Relaxed structures from a DFT study of interstitial Co at the Lomer edge dislocation in Ge (Fd-3m)

They can include metastable forms and reference structures, such as a clean host or a free molecule. Learned potentials proposed many of the starting structures, and made any amorphous part.

The defect in the dipole's cell (CoGe560, charge +1, net moment 2 μB), relaxed in r2SCAN:
561
Lattice="19.962 -20.1924 -2.0262 19.9653 20.1924 1.9898 0 0 16.0607" pbc="T T T"
Ge 20.047 -18.035 -0.018
Ge 22.152 -16.591 -0.021
Ge 18.171 -16.548 -0.018
Ge 20.485 -12.272 -0.019
Ge 24.497 -12.272 -0.024
Ge 16.583 -12.211 -0.014
Ge 12.655 -12.088 -0.012
Ge 26.568 -10.851 -0.026
Ge 10.642 -10.764 -0.011
Ge 14.658 -10.765 -0.014
Ge 18.556 -10.793 -0.016
Ge 22.495 -10.823 -0.022
Ge 8.646 -6.774 -0.008
Ge 12.639 -6.773 -0.012
Ge 16.513 -6.61 -0.014
Ge 20.383 -6.497 -0.02
Ge 24.414 -6.455 -0.024
Ge 28.6 -6.322 -0.027
Ge 32.684 -6.322 -0.03
Ge 10.642 -5.475 -0.01
Ge 6.783 -5.265 -0.008
Ge 14.502 -5.265 -0.012
Ge 18.347 -5.057 -0.018
Ge 22.325 -5.04 -0.021
Ge 26.422 -4.997 -0.025
Ge 34.832 -4.96 -0.032
Ge 30.642 -4.789 -0.028
Co 25.96 -2.013 -0.022
Ge 9.394 -1.313 -0.01
Ge 11.884 -1.312 -0.01
Ge 5.636 -0.822 -0.004
Ge 15.635 -0.82 -0.016
Ge 19.649 -0.751 -0.018
Ge 1.607 -0.747 -0.002
Ge 37.498 -0.693 -0.036
Ge 23.636 -0.635 -0.021
Ge 27.937 -0.573 -0.025
Ge 33.4 -0.557 -0.032
Ge 19.686 -19.443 1.99
Ge 22.332 -15.157 1.987
Ge 18.353 -15.131 1.991
Ge 20.392 -13.698 1.988
Ge 24.422 -13.738 1.984
Ge 16.516 -13.581 1.993
Ge 10.643 -9.428 1.997
Ge 14.658 -9.426 1.994
Ge 18.554 -9.399 1.992
Ge 22.494 -9.37 1.984
Ge 26.57 -9.346 1.981
Ge 30.615 -9.34 1.981
Ge 8.63 -8.104 1.999
Ge 12.654 -8.103 1.995
Ge 16.582 -7.98 1.993
Ge 20.483 -7.92 1.99
Ge 24.499 -7.924 1.983
Ge 28.587 -7.834 1.984
Ge 10.642 -4.174 1.998
Ge 6.87 -3.905 2
Ge 14.415 -3.905 1.996
Ge 18.162 -3.641 1.99
Ge 22.141 -3.602 1.976
Ge 26.316 -3.521 1.994
Ge 34.968 -3.5 1.977
Ge 30.663 -3.266 1.983
Ge 8.87 -2.599 1.998
Ge 12.413 -2.599 1.997
Ge 5.193 -2.219 2.003
Ge 16.089 -2.216 1.992
Ge 20.035 -2.15 1.991
Ge 24.039 -2.087 1.972
Ge 37.158 -2.11 1.973
Ge 28.302 -1.989 2.011
Ge 33.004 -1.97 1.978
Ge 8.272 1.97 2.001
Ge 13.007 1.972 1.995
Ge 4.104 2.112 2.005
Ge 17.173 2.117 1.992
Ge 21.18 2.18 2.003
Ge 25.148 2.213 1.995
Ge 36.063 2.223 1.975
Ge 28.828 2.609 2
Ge 32.382 2.601 1.98
Ge 10.638 3.241 1.998
Ge 6.301 3.496 2.001
Ge 14.975 3.498 1.995
Ge 19.078 3.617 1.995
Ge 23.074 3.644 1.986
Ge 26.822 3.906 1.98
Ge 34.384 3.907 1.977
Ge 30.608 4.176 1.98
Ge 8.62 7.826 1.999
Ge 12.672 7.826 1.997
Ge 16.753 7.922 1.994
Ge 20.766 7.922 1.988
Ge 24.667 7.982 1.984
Ge 28.595 8.104 1.981
Ge 10.646 9.333 1.998
Ge 14.684 9.343 1.995
Ge 18.755 9.37 1.992
Ge 22.694 9.401 1.985
Ge 26.592 9.426 1.983
Ge 24.738 13.583 1.983
Ge 16.84 13.735 1.993
Ge 20.866 13.699 1.989
Ge 22.902 15.134 1.987
Ge 18.926 15.158 1.99
Ge 20.048 -18.035 3.997
Ge 22.152 -16.591 3.994
Ge 18.172 -16.549 3.997
Ge 20.486 -12.271 3.996
Ge 24.498 -12.271 3.991
Ge 16.583 -12.211 4.001
Ge 12.655 -12.088 4.003
Ge 10.642 -10.765 4.004
Ge 14.659 -10.765 4.002
Ge 18.556 -10.793 4
Ge 22.496 -10.821 3.993
Ge 26.567 -10.848 3.99
Ge 8.646 -6.774 4.007
Ge 12.638 -6.773 4.003
Ge 16.512 -6.61 4.001
Ge 20.386 -6.488 3.993
Ge 24.409 -6.457 3.989
Ge 28.566 -6.308 3.986
Ge 32.673 -6.315 3.989
Ge 10.641 -5.475 4.005
Ge 6.782 -5.266 4.007
Ge 14.501 -5.266 4.003
Ge 18.346 -5.057 3.999
Ge 22.326 -5.027 3.993
Ge 26.389 -4.973 4.024
Ge 34.826 -4.959 3.986
Ge 30.623 -4.784 3.997
Ge 9.396 -1.312 4.005
Ge 11.887 -1.312 4.005
Ge 5.636 -0.822 4.011
Ge 15.645 -0.82 4
Ge 1.607 -0.747 4.013
Ge 19.676 -0.744 3.999
Ge 23.725 -0.676 3.995
Ge 37.498 -0.692 3.98
Ge 33.398 -0.553 3.986
Ge 27.828 -0.549 4
Ge 7.863 0.555 4.009
Ge 13.417 0.557 4.002
Ge 3.761 0.694 4.013
Ge 17.519 0.699 3.998
Ge 21.555 0.754 3.995
Ge 25.606 0.827 4.001
Ge 35.624 0.826 3.982
Ge 29.37 1.308 3.994
Ge 31.862 1.311 3.987
Ge 10.642 4.776 4.006
Ge 6.434 4.958 4.009
Ge 14.851 4.96 4.003
Ge 18.911 5.045 4.003
Ge 22.898 5.061 3.995
Ge 26.742 5.267 3.989
Ge 34.47 5.267 3.985
Ge 30.609 5.477 3.988
Ge 8.591 6.308 4.007
Ge 12.692 6.308 4.005
Ge 16.82 6.459 4.003
Ge 20.857 6.495 3.996
Ge 24.732 6.613 3.992
Ge 28.609 6.771 3.987
Ge 32.606 6.775 3.985
Ge 14.691 10.845 4.004
Ge 18.759 10.821 4
Ge 22.697 10.794 3.993
Ge 26.593 10.766 3.991
Ge 24.669 12.213 3.991
Ge 16.758 12.271 4.002
Ge 20.768 12.273 3.996
Ge 12.679 12.359 4.008
Ge 19.109 16.591 3.998
Ge 23.087 16.551 3.995
Ge 21.211 18.038 3.995
Ge 19.686 -19.443 6.005
Ge 22.332 -15.157 6.002
Ge 18.354 -15.131 6.005
Ge 20.392 -13.698 6.003
Ge 24.422 -13.738 5.999
Ge 16.517 -13.581 6.009
Ge 10.642 -9.43 6.012
Ge 14.658 -9.426 6.009
Ge 18.555 -9.397 6.006
Ge 22.494 -9.368 6
Ge 26.567 -9.343 5.997
Ge 30.609 -9.334 5.994
Ge 8.63 -8.104 6.014
Ge 12.653 -8.104 6.011
Ge 16.582 -7.98 6.009
Ge 20.484 -7.916 6.003
Ge 24.496 -7.921 6.001
Ge 28.58 -7.827 5.998
Ge 10.642 -4.174 6.013
Ge 6.87 -3.905 6.014
Ge 14.415 -3.905 6.011
Ge 18.163 -3.64 6.005
Ge 22.144 -3.597 6.002
Ge 26.262 -3.48 6.007
Ge 34.958 -3.496 5.992
Ge 30.62 -3.238 5.996
Ge 8.87 -2.599 6.013
Ge 12.413 -2.6 6.012
Ge 5.192 -2.219 6.018
Ge 16.09 -2.217 6.007
Ge 20.038 -2.153 6.006
Ge 24.057 -2.108 6
Ge 37.153 -2.11 5.988
Ge 28.244 -1.971 6.001
Ge 32.987 -1.97 5.992
Ge 8.273 1.971 6.016
Ge 13.011 1.972 6.009
Ge 4.105 2.112 6.02
Ge 17.179 2.115 6.006
Ge 21.201 2.161 6.004
Ge 25.155 2.224 6.006
Ge 36.064 2.223 5.99
Ge 28.837 2.602 5.997
Ge 32.384 2.6 5.995
Ge 10.64 3.24 6.013
Ge 6.301 3.496 6.016
Ge 14.98 3.497 6.01
Ge 19.093 3.605 6.006
Ge 23.079 3.643 6.002
Ge 26.834 3.906 5.997
Ge 34.385 3.906 5.993
Ge 30.61 4.174 5.994
Ge 8.619 7.827 6.015
Ge 12.671 7.826 6.013
Ge 16.753 7.923 6.011
Ge 20.767 7.921 6.004
Ge 24.667 7.982 6
Ge 28.596 8.102 5.995
Ge 10.645 9.333 6.015
Ge 14.684 9.344 6.013
Ge 18.755 9.37 6.007
Ge 22.695 9.401 6.001
Ge 26.592 9.426 5.998
Ge 24.737 13.583 5.999
Ge 16.836 13.737 6.009
Ge 20.864 13.7 6.004
Ge 22.901 15.134 6.002
Ge 18.924 15.159 6.006
Ge 20.048 -18.035 8.012
Ge 22.152 -16.59 8.009
Ge 18.172 -16.548 8.012
Ge 20.485 -12.27 8.011
Ge 24.497 -12.271 8.006
Ge 16.584 -12.21 8.016
Ge 12.655 -12.088 8.018
Ge 10.642 -10.765 8.021
Ge 14.658 -10.765 8.017
Ge 18.557 -10.791 8.014
Ge 22.495 -10.821 8.008
Ge 26.566 -10.848 8.004
Ge 8.646 -6.774 8.022
Ge 12.638 -6.773 8.018
Ge 16.513 -6.609 8.016
Ge 20.387 -6.49 8.01
Ge 24.421 -6.45 8.007
Ge 28.559 -6.304 8.003
Ge 32.665 -6.308 8.001
Ge 10.641 -5.475 8.02
Ge 6.782 -5.265 8.022
Ge 14.502 -5.266 8.018
Ge 18.348 -5.057 8.013
Ge 22.328 -5.033 8.009
Ge 26.396 -4.959 8.006
Ge 34.822 -4.958 7.999
Ge 30.612 -4.776 8.002
Ge 9.396 -1.311 8.02
Ge 11.887 -1.312 8.02
Ge 5.636 -0.822 8.026
Ge 15.646 -0.82 8.014
Ge 1.607 -0.747 8.028
Ge 19.677 -0.744 8.012
Ge 23.718 -0.686 8.009
Ge 37.496 -0.692 7.995
Ge 27.831 -0.551 8.006
Ge 33.394 -0.553 7.999
Ge 7.863 0.555 8.024
Ge 13.418 0.556 8.017
Ge 3.761 0.694 8.028
Ge 17.521 0.697 8.013
Ge 21.56 0.752 8.01
Ge 25.6 0.821 8.008
Ge 35.622 0.825 7.996
Ge 29.366 1.312 8.003
Ge 31.858 1.311 8.002
Ge 10.643 4.776 8.021
Ge 6.434 4.958 8.024
Ge 14.853 4.959 8.017
Ge 18.918 5.037 8.012
Ge 22.899 5.061 8.009
Ge 26.748 5.268 8.004
Ge 34.471 5.267 8
Ge 30.61 5.475 8.002
Ge 8.591 6.308 8.022
Ge 12.693 6.308 8.02
Ge 16.825 6.454 8.016
Ge 20.859 6.494 8.012
Ge 24.735 6.61 8.006
Ge 28.613 6.774 8.004
Ge 32.606 6.774 8
Ge 14.688 10.847 8.019
Ge 18.759 10.822 8.015
Ge 22.696 10.795 8.008
Ge 26.593 10.765 8.006
Ge 24.668 12.212 8.006
Ge 16.756 12.271 8.017
Ge 20.767 12.273 8.011
Ge 12.675 12.362 8.023
Ge 19.105 16.592 8.014
Ge 23.085 16.551 8.01
Ge 21.209 18.038 8.01
Ge 19.686 -19.443 10.02
Ge 22.332 -15.157 10.017
Ge 18.353 -15.131 10.02
Ge 20.392 -13.698 10.018
Ge 24.422 -13.738 10.014
Ge 16.516 -13.581 10.023
Ge 10.642 -9.428 10.028
Ge 14.658 -9.426 10.024
Ge 18.556 -9.397 10.023
Ge 22.494 -9.368 10.016
Ge 26.567 -9.343 10.012
Ge 30.609 -9.334 10.01
Ge 8.63 -8.104 10.03
Ge 12.654 -8.103 10.026
Ge 16.582 -7.98 10.023
Ge 20.484 -7.916 10.02
Ge 24.496 -7.921 10.012
Ge 28.58 -7.827 10.008
Ge 10.642 -4.174 10.028
Ge 6.87 -3.905 10.03
Ge 14.415 -3.905 10.025
Ge 18.163 -3.64 10.02
Ge 22.144 -3.597 10.016
Ge 26.262 -3.48 10.004
Ge 34.957 -3.496 10.006
Ge 30.619 -3.238 10.008
Ge 8.87 -2.599 10.028
Ge 12.413 -2.6 10.027
Ge 5.192 -2.219 10.033
Ge 16.09 -2.217 10.022
Ge 20.038 -2.153 10.019
Ge 24.057 -2.108 10.018
Ge 37.153 -2.11 10.002
Ge 28.244 -1.971 10.01
Ge 32.987 -1.97 10.005
Ge 8.272 1.971 10.031
Ge 13.011 1.971 10.024
Ge 4.105 2.112 10.035
Ge 17.179 2.115 10.02
Ge 21.2 2.161 10.016
Ge 25.155 2.224 10.009
Ge 36.064 2.223 10.004
Ge 28.837 2.602 10.008
Ge 32.383 2.6 10.008
Ge 10.64 3.24 10.028
Ge 6.301 3.496 10.031
Ge 14.98 3.496 10.024
Ge 19.093 3.604 10.02
Ge 23.079 3.643 10.017
Ge 26.834 3.906 10.011
Ge 34.385 3.906 10.008
Ge 30.61 4.174 10.01
Ge 8.618 7.828 10.029
Ge 12.67 7.828 10.026
Ge 16.753 7.922 10.022
Ge 20.767 7.921 10.018
Ge 24.667 7.982 10.013
Ge 28.595 8.102 10.013
Ge 10.642 9.336 10.028
Ge 14.684 9.343 10.024
Ge 18.755 9.37 10.022
Ge 22.694 9.401 10.015
Ge 26.592 9.426 10.013
Ge 24.737 13.583 10.014
Ge 16.834 13.738 10.024
Ge 20.863 13.7 10.019
Ge 22.901 15.134 10.017
Ge 18.923 15.159 10.02
Ge 20.047 -18.035 12.027
Ge 22.152 -16.59 12.024
Ge 18.171 -16.548 12.027
Ge 20.486 -12.271 12.027
Ge 24.498 -12.271 12.022
Ge 16.583 -12.211 12.031
Ge 12.655 -12.088 12.034
Ge 10.642 -10.764 12.035
Ge 14.659 -10.765 12.032
Ge 18.556 -10.793 12.029
Ge 22.496 -10.821 12.023
Ge 26.567 -10.848 12.019
Ge 8.646 -6.774 12.037
Ge 12.638 -6.773 12.033
Ge 16.512 -6.61 12.031
Ge 20.386 -6.489 12.028
Ge 24.41 -6.457 12.024
Ge 28.566 -6.309 12.021
Ge 32.673 -6.316 12.012
Ge 10.641 -5.475 12.035
Ge 6.782 -5.266 12.037
Ge 14.502 -5.265 12.033
Ge 18.346 -5.057 12.027
Ge 22.326 -5.028 12.025
Ge 26.389 -4.973 11.988
Ge 34.826 -4.96 12.011
Ge 30.623 -4.785 12.007
Ge 9.396 -1.312 12.036
Ge 11.887 -1.312 12.035
Ge 5.636 -0.822 12.041
Ge 15.645 -0.82 12.029
Ge 1.607 -0.747 12.043
Ge 19.676 -0.745 12.026
Ge 23.725 -0.676 12.022
Ge 37.498 -0.692 12.009
Ge 33.398 -0.553 12.011
Ge 27.827 -0.549 12.012
Ge 7.863 0.555 12.039
Ge 13.417 0.557 12.032
Ge 3.761 0.694 12.043
Ge 17.519 0.698 12.028
Ge 21.555 0.754 12.024
Ge 25.606 0.827 12.014
Ge 35.624 0.826 12.011
Ge 29.37 1.308 12.012
Ge 31.862 1.311 12.016
Ge 10.642 4.776 12.035
Ge 6.433 4.958 12.039
Ge 14.851 4.96 12.031
Ge 18.911 5.044 12.023
Ge 22.898 5.061 12.023
Ge 26.742 5.267 12.019
Ge 34.47 5.268 12.015
Ge 30.609 5.477 12.016
Ge 8.59 6.308 12.036
Ge 12.692 6.308 12.033
Ge 16.821 6.458 12.029
Ge 20.857 6.494 12.027
Ge 24.732 6.613 12.02
Ge 28.609 6.771 12.021
Ge 32.606 6.775 12.016
Ge 14.689 10.846 12.031
Ge 18.758 10.822 12.029
Ge 22.696 10.795 12.023
Ge 26.592 10.766 12.021
Ge 24.668 12.213 12.021
Ge 16.756 12.271 12.03
Ge 20.767 12.273 12.026
Ge 12.675 12.361 12.031
Ge 19.105 16.592 12.028
Ge 23.085 16.551 12.025
Ge 21.209 18.038 12.025
Ge 19.686 -19.443 14.035
Ge 22.332 -15.157 14.032
Ge 18.353 -15.131 14.036
Ge 20.392 -13.698 14.033
Ge 24.422 -13.738 14.029
Ge 16.516 -13.581 14.039
Ge 10.642 -9.428 14.043
Ge 14.658 -9.425 14.039
Ge 18.554 -9.399 14.037
Ge 22.494 -9.37 14.032
Ge 26.57 -9.346 14.028
Ge 30.615 -9.34 14.023
Ge 8.63 -8.104 14.045
Ge 12.654 -8.103 14.041
Ge 16.582 -7.98 14.038
Ge 20.483 -7.92 14.032
Ge 24.499 -7.923 14.03
Ge 28.588 -7.834 14.022
Ge 10.642 -4.174 14.043
Ge 6.87 -3.905 14.044
Ge 14.415 -3.905 14.041
Ge 18.162 -3.641 14.035
Ge 22.141 -3.603 14.042
Ge 26.315 -3.519 14.017
Ge 34.968 -3.501 14.02
Ge 30.663 -3.267 14.021
Ge 8.87 -2.599 14.043
Ge 12.413 -2.599 14.043
Ge 5.193 -2.219 14.048
Ge 16.089 -2.216 14.038
Ge 20.036 -2.151 14.033
Ge 24.037 -2.087 14.045
Ge 37.158 -2.11 14.017
Ge 28.302 -1.989 14
Ge 33.004 -1.97 14.019
Ge 8.272 1.971 14.046
Ge 13.007 1.972 14.039
Ge 17.173 2.117 14.034
Ge 21.181 2.18 14.016
Ge 25.149 2.213 14.019
Ge 36.063 2.223 14.018
Ge 28.828 2.609 14.005
Ge 32.382 2.601 14.023
Ge 10.638 3.241 14.043
Ge 6.301 3.496 14.046
Ge 14.975 3.499 14.039
Ge 19.079 3.616 14.031
Ge 23.075 3.643 14.033
Ge 26.822 3.906 14.028
Ge 34.385 3.907 14.023
Ge 30.609 4.176 14.024
Ge 8.619 7.827 14.044
Ge 12.671 7.826 14.041
Ge 16.753 7.922 14.037
Ge 20.766 7.922 14.033
Ge 24.667 7.982 14.029
Ge 28.595 8.104 14.027
Ge 10.645 9.333 14.041
Ge 14.684 9.343 14.039
Ge 18.755 9.37 14.037
Ge 22.694 9.401 14.03
Ge 26.592 9.426 14.028
Ge 24.737 13.583 14.029
Ge 16.836 13.737 14.038
Ge 20.864 13.7 14.034
Ge 22.901 15.134 14.032
Ge 18.924 15.158 14.035
Ge 4.104 2.112 14.05
Ge 13.411 0.558 16.047
Ge 17.503 0.701 16.043
Ge 21.479 0.799 16.04
Ge 25.587 0.821 16.038
Ge 35.625 0.827 16.027
Ge 31.868 1.311 16.032
Ge 29.369 1.366 16.033
Ge 14.851 4.959 16.047
Ge 18.912 5.043 16.043
Ge 22.897 5.061 16.04
Ge 26.744 5.269 16.035
Ge 34.47 5.268 16.03
Ge 30.608 5.476 16.032
Ge 12.692 6.308 16.049
Ge 16.821 6.458 16.046
Ge 20.857 6.495 16.042
Ge 24.733 6.612 16.036
Ge 28.61 6.773 16.034
Ge 32.605 6.774 16.031
Ge 14.691 10.845 16.047
Ge 18.759 10.821 16.044
Ge 22.697 10.795 16.038
Ge 26.593 10.766 16.036
Ge 24.669 12.213 16.036
Ge 16.758 12.271 16.046
Ge 20.768 12.273 16.041
Ge 12.679 12.359 16.046
Ge 19.109 16.591 16.043
Ge 23.087 16.551 16.04
Ge 21.21 18.038 16.04
Ge 7.863 0.555 16.054
Ge 3.761 0.695 16.058
Ge 10.642 4.776 16.051
Ge 6.433 4.958 16.054
Ge 8.591 6.308 16.052
